Relaxed surfaces of Ti2AlC (P63/mmc)

Miller indices refer to the conventional cell with roughly a = 3.1 Å, c = 13.7 Å. A slab's termination, or an adsorbate's site, needn't be the most stable one. Unless it was free, the lattice is the bulk crystal's, which may come from another functional.

A (0001) slab with F added as an adsorbate (Al8C8FTi16), relaxed in r2SCAN with the first 16 atoms held:
33
Lattice="6.1103 0 0 -3.0551 5.2917 0 0 0 26.1324" pbc="T T F"
Al 0 1.764 6.145
Al 3.055 1.764 6.145
Al -1.528 4.41 6.145
Al 1.528 4.41 6.145
Ti 1.528 0.882 8.369
Ti 4.583 0.882 8.369
Ti 0 3.528 8.369
Ti 3.055 3.528 8.369
C 0 0 9.529
C 3.055 0 9.529
C -1.528 2.646 9.529
C 1.528 2.646 9.529
Ti 0 1.764 10.674
Ti 3.055 1.764 10.674
Ti -1.528 4.41 10.674
Ti 1.528 4.41 10.674
Al 1.528 0.887 12.952
Al 4.583 0.882 12.958
Al 0.004 3.525 12.952
Al 3.051 3.525 12.952
Ti 0.015 1.772 15.222
Ti 3.041 1.772 15.222
Ti -1.528 4.41 15.204
Ti 1.528 4.393 15.222
C 1.528 2.646 16.412
C -1.528 2.652 16.382
C -3.05 5.289 16.382
C -0.005 5.289 16.382
Ti 1.528 0.858 17.536
Ti 4.583 0.882 17.466
Ti -0.021 3.54 17.536
Ti 3.076 3.54 17.536
F -1.528 4.41 18.762

A (0001) slab with F added as an adsorbate (Al8C8FTi16), relaxed in r2SCAN with the first 16 atoms held:
33
Lattice="6.1103 0 0 -3.0551 5.2917 0 0 0 26.1324" pbc="T T F"
Al 0 1.764 6.145
Al 3.055 1.764 6.145
Al -1.528 4.41 6.145
Al 1.528 4.41 6.145
Ti 1.528 0.882 8.369
Ti 4.583 0.882 8.369
Ti 0 3.528 8.369
Ti 3.055 3.528 8.369
C 0 0 9.529
C 3.055 0 9.529
C -1.528 2.646 9.529
C 1.528 2.646 9.529
Ti 0 1.764 10.674
Ti 3.055 1.764 10.674
Ti -1.528 4.41 10.674
Ti 1.528 4.41 10.674
Al 0 3.528 12.947
Al 1.542 0.89 12.964
Al 4.568 0.89 12.964
Al 3.055 3.511 12.964
Ti 0 1.779 15.231
Ti -1.515 4.402 15.231
Ti 1.515 4.402 15.231
Ti 3.055 1.764 15.285
C 0 0 16.293
C -1.526 2.647 16.434
C 1.526 2.647 16.434
C 0 5.29 16.434
Ti 0 3.528 17.498
Ti 1.484 0.857 17.556
Ti 4.626 0.857 17.556
Ti 3.055 3.578 17.556
F 0 0 18.85
